Relaxed structures from a DFT study of the reaction O-H* + Zr(NMe2)4 → O-Zr(NMe2)3* + HNMe2 (first ligand exchange) on hydroxylated β-Ga2O3(010), with 5.8 terminal OH and 5.8 bridging OH per nm²

They can include metastable forms and reference structures, such as a clean host or a free molecule. Learned potentials proposed many of the starting structures, and made any amorphous part.

A slab (C6Ga48H49N3O88Zr), relaxed in r2SCAN+rVV10 with the first 64 atoms held:
195
Lattice="11.595 0 0 -2.9132 11.8541 0 0 0 30" pbc="T T F"
H 0.086 2.013 6
H 5.876 2.017 6.003
H 3.481 5.823 6.08
H 9.279 5.826 6.08
H 0.776 6.104 6.14
H 6.575 6.106 6.142
H 3.143 9.469 6.338
H 8.938 9.467 6.337
O 2.661 6.245 6.366
O 8.458 6.245 6.366
O -0.102 5.953 6.536
O 5.697 5.956 6.538
O 8.56 10.249 6.75
O 2.764 10.25 6.752
O -0.211 1.915 6.909
O 5.583 1.913 6.912
H -0.789 7.461 7.334
H 5.008 7.463 7.335
H 4.661 0.448 7.402
H 10.461 0.448 7.402
H -1.98 11.414 7.382
H 3.818 11.414 7.382
H 4.384 3.201 7.571
H 10.173 3.206 7.567
Ga 0.117 4.928 8.009
Ga 5.914 4.929 8.009
Ga 2.827 6.977 7.999
Ga 8.624 6.977 8
O 1.466 0.061 8.066
O 7.262 0.062 8.067
O -1.32 7.886 8.054
O 4.476 7.888 8.054
O 1.3 11.826 8.138
O 7.098 11.827 8.137
O 1.547 3.789 8.156
O 7.344 3.789 8.156
O 4.306 3.982 8.152
O 10.102 3.982 8.155
O 1.374 8.075 8.206
O 7.172 8.075 8.206
Ga 1.709 9.922 8.244
Ga 7.506 9.922 8.244
Ga 1.116 1.959 8.26
Ga 6.912 1.959 8.261
Ga 2.921 4.041 9.534
Ga 8.717 4.042 9.535
Ga 4.236 1.048 9.644
Ga 10.034 1.049 9.644
O 2.686 2.036 9.598
O 8.483 2.036 9.598
O 0.06 5.902 9.586
O 5.857 5.903 9.587
O 2.857 5.961 9.554
O 8.654 5.961 9.554
Ga -0.03 7.827 9.558
Ga 5.768 7.827 9.558
O 0.17 9.834 9.603
O 5.967 9.835 9.604
Ga -1.381 10.825 9.586
Ga 4.416 10.825 9.586
O 2.834 9.941 9.747
O 8.632 9.941 9.747
O 0.026 1.931 9.768
O 5.823 1.93 9.769
O 4.151 3.98 11.049
O -1.287 7.879 11.043
O 4.501 7.879 11.038
O 1.541 3.847 11.131
O 7.34 3.849 11.144
O 9.944 3.975 11.069
Ga -0.039 4.837 11.07
Ga 5.766 4.839 11.072
Ga 2.897 6.998 11.075
Ga 8.697 7.008 11.059
O 1.332 8.009 11.139
O 7.124 8.012 11.133
O 4.276 0.05 11.188
O 10.075 0.05 11.186
Ga 1.33 1.871 11.216
Ga 7.125 1.878 11.226
Ga 1.55 9.993 11.214
Ga 7.34 9.991 11.205
O -1.408 11.817 11.154
O 4.397 11.823 11.154
Ga 2.985 4.043 12.562
Ga 8.79 4.044 12.605
O 0.028 5.882 12.582
O 5.84 5.899 12.576
O 2.804 5.958 12.595
O 8.613 5.96 12.57
Ga -0.11 7.81 12.569
Ga 5.658 7.821 12.564
O 0.096 9.802 12.639
O 5.877 9.812 12.635
Ga 4.363 1.061 12.734
Ga 10.147 1.069 12.724
O 0.164 1.941 12.747
O 2.779 2.052 12.654
O 8.575 2.068 12.664
O 8.501 9.926 12.731
O 2.707 9.951 12.746
Ga -1.48 10.796 12.698
Ga 4.313 10.828 12.712
O 5.978 1.923 12.758
O 4.284 4.006 14.012
O 4.364 7.845 14.018
O -1.405 7.872 14.009
O 10.06 3.998 14.104
Ga 0.068 4.846 14.092
Ga 5.874 4.889 14.095
Ga 2.777 6.96 14.138
Ga 8.585 7.019 14.064
O 1.245 7.972 14.15
O 7.007 7.962 14.121
O 10.079 0.034 14.24
Ga 1.422 1.877 14.229
O 1.644 3.894 14.159
O 7.428 3.91 14.216
Ga 1.436 9.954 14.233
Ga 7.221 9.967 14.208
O -1.424 11.805 14.245
O 4.271 0.027 14.256
Ga 7.238 1.901 14.277
O 4.366 11.831 14.27
Ga 3.18 3.985 15.514
Ga -0.344 7.848 15.548
Ga 5.489 7.856 15.519
O 2.781 2.146 15.628
O 8.638 2.151 15.613
Ga 8.953 4.057 15.634
O 0.123 5.952 15.551
O 5.884 5.956 15.614
O 8.634 5.99 15.575
O 0.033 9.69 15.612
O 5.833 9.699 15.581
O 0.091 1.983 15.713
O 5.839 1.955 15.673
O 2.841 5.893 15.686
O 8.531 9.847 15.693
O 2.738 9.895 15.746
Ga 4.22 1.021 15.814
Ga 10.057 1.025 15.811
Ga -1.432 10.77 15.795
Ga 4.391 10.807 15.814
H 5.74 2.762 16.211
H 5.422 5.486 16.344
H 9.171 6.496 16.25
H 0.497 5.556 16.395
H 3.399 6.39 16.355
H 7.99 10.201 16.433
H 0.654 1.684 16.455
H 2.198 10.28 16.474
O 4.494 4.043 16.875
O -1.389 7.521 17.046
O 4.452 7.524 17.026
O 4.38 0.006 17.301
O -1.412 11.798 17.291
O 7.328 11.803 17.261
H 4.045 8.305 17.413
O 4.559 11.526 17.455
N 9.253 4.332 17.562
H 6.664 0.114 17.74
H 7.404 5.386 17.654
H 1.576 7.642 17.653
H -2.264 11.714 17.746
H 0.587 11.727 17.689
H 6.446 11.667 17.652
H 7.242 3.619 17.825
H 4.207 3.871 17.775
H 10.825 2.961 17.908
O 0.629 5.04 17.913
C 7.869 4.492 18.071
H 9.19 2.282 18.172
C 9.821 3.174 18.268
H 1.48 5.227 18.319
Zr -0.902 6.319 18.539
H 1.441 9.195 18.497
C 1.546 8.108 18.648
H 2.536 7.933 19.103
H 7.883 4.583 19.16
H 9.892 3.393 19.343
H 8.322 7.787 19.258
N 0.475 7.568 19.456
N 9.444 6.254 20.16
C 8.337 7.187 20.176
H 7.364 6.677 20.25
H 0.367 9.269 20.706
C 0.477 8.175 20.768
H 8.409 7.886 21.022
H -1.183 4.818 21.339
H 1.417 7.981 21.308
C 9.529 5.464 21.361
H -0.346 7.786 21.367
H 8.647 4.818 21.497
H 9.605 6.096 22.259
